Relaxed point defects in WMoLa2N6 (R3)

Each is one defect in a periodic cell, named by the atoms that it adds and removes. Nearby atoms may have rearranged, and its site needn't be the most stable one. Unless it was free, the lattice is the bulk crystal's, which may come from another functional.

One N vacancy (La16Mo8N47W8), relaxed in r2SCAN:
79
Lattice="5.6874 9.8509 0 0 -19.7018 0 0 6.5673 -9.3163" pbc="T T T"
W 2.781 11.294 -9.272
W 5.673 -3.287 -9.102
W 2.817 1.609 -9.087
W 5.656 6.515 -9.125
N 4.325 -4.437 -8.281
N 1.606 -3.93 -8.262
N 4.403 1.029 -8.261
N 5.361 -1.672 -8.204
N 1.562 0.562 -8.202
N 2.605 3.267 -8.223
N 4.414 5.49 -8.209
N 1.528 5.974 -8.229
N 4.37 11.14 -8.215
N 5.496 8.196 -8.127
N 1.575 -9.099 -8.02
La 2.799 -1.661 -7.953
La 5.597 3.224 -8.008
La 2.869 8.166 -7.97
La 0.062 3.292 -7.948
Mo 2.914 -4.832 -6.761
Mo 0.001 -0.009 -6.714
Mo 5.671 -0.033 -6.714
Mo 2.867 4.913 -6.718
N 1.364 -5.704 -6.143
N 1.243 -10.947 -5.871
N 4.187 -5.936 -5.882
N 4.06 -0.652 -5.897
N 0.322 1.665 -5.886
N 4.135 3.863 -5.864
N 3.16 6.584 -5.928
N 4.09 9.32 -5.914
N 3.06 -3.309 -5.796
N 1.33 4.369 -5.848
N 0.103 -8.277 -5.749
La 0.025 -3.322 -5.653
N 1.268 -0.983 -5.729
La 0.032 -13.144 -5.557
La 2.827 -8.178 -5.64
La 2.845 1.595 -5.589
W 0.016 -16.447 -4.428
W 2.865 -11.485 -4.441
W 2.847 -1.669 -4.449
W 5.677 3.244 -4.423
N 5.46 4.974 -3.67
N 1.634 -12.597 -3.567
N 2.537 -9.861 -3.558
N 4.437 -7.651 -3.581
N 1.603 -7.118 -3.605
N 1.622 2.658 -3.566
N 4.449 7.667 -3.612
N 1.615 -2.693 -3.503
N 4.476 -2.247 -3.55
N 5.541 -4.989 -3.405
N 2.68 -0.038 -3.39
N 4.425 2.328 -3.4
La 2.83 -4.943 -3.288
La 5.656 0.009 -3.286
La 2.847 4.892 -3.299
La 5.684 9.838 -3.31
Mo 2.781 1.486 -2.18
Mo 2.83 -8.193 -2.088
Mo 5.601 -3.225 -2.138
Mo 5.683 6.557 -2.078
N 0.255 -11.347 -1.272
N 3.159 -6.521 -1.277
N 4.11 -9.25 -1.248
N 1.295 -8.722 -1.228
N 1.271 -4.373 -1.22
N 4.159 -3.829 -1.208
N 0.272 -1.657 -1.243
N 1.225 1.044 -1.19
N 4.119 6.01 -1.232
La 2.77 -11.464 -1.068
N 4.124 0.707 -1.076
N 2.987 3.31 -1.093
La 5.654 -6.584 -0.976
La 2.823 -1.625 -0.975
N 1.372 -13.899 -0.911
La 5.623 3.257 -0.898
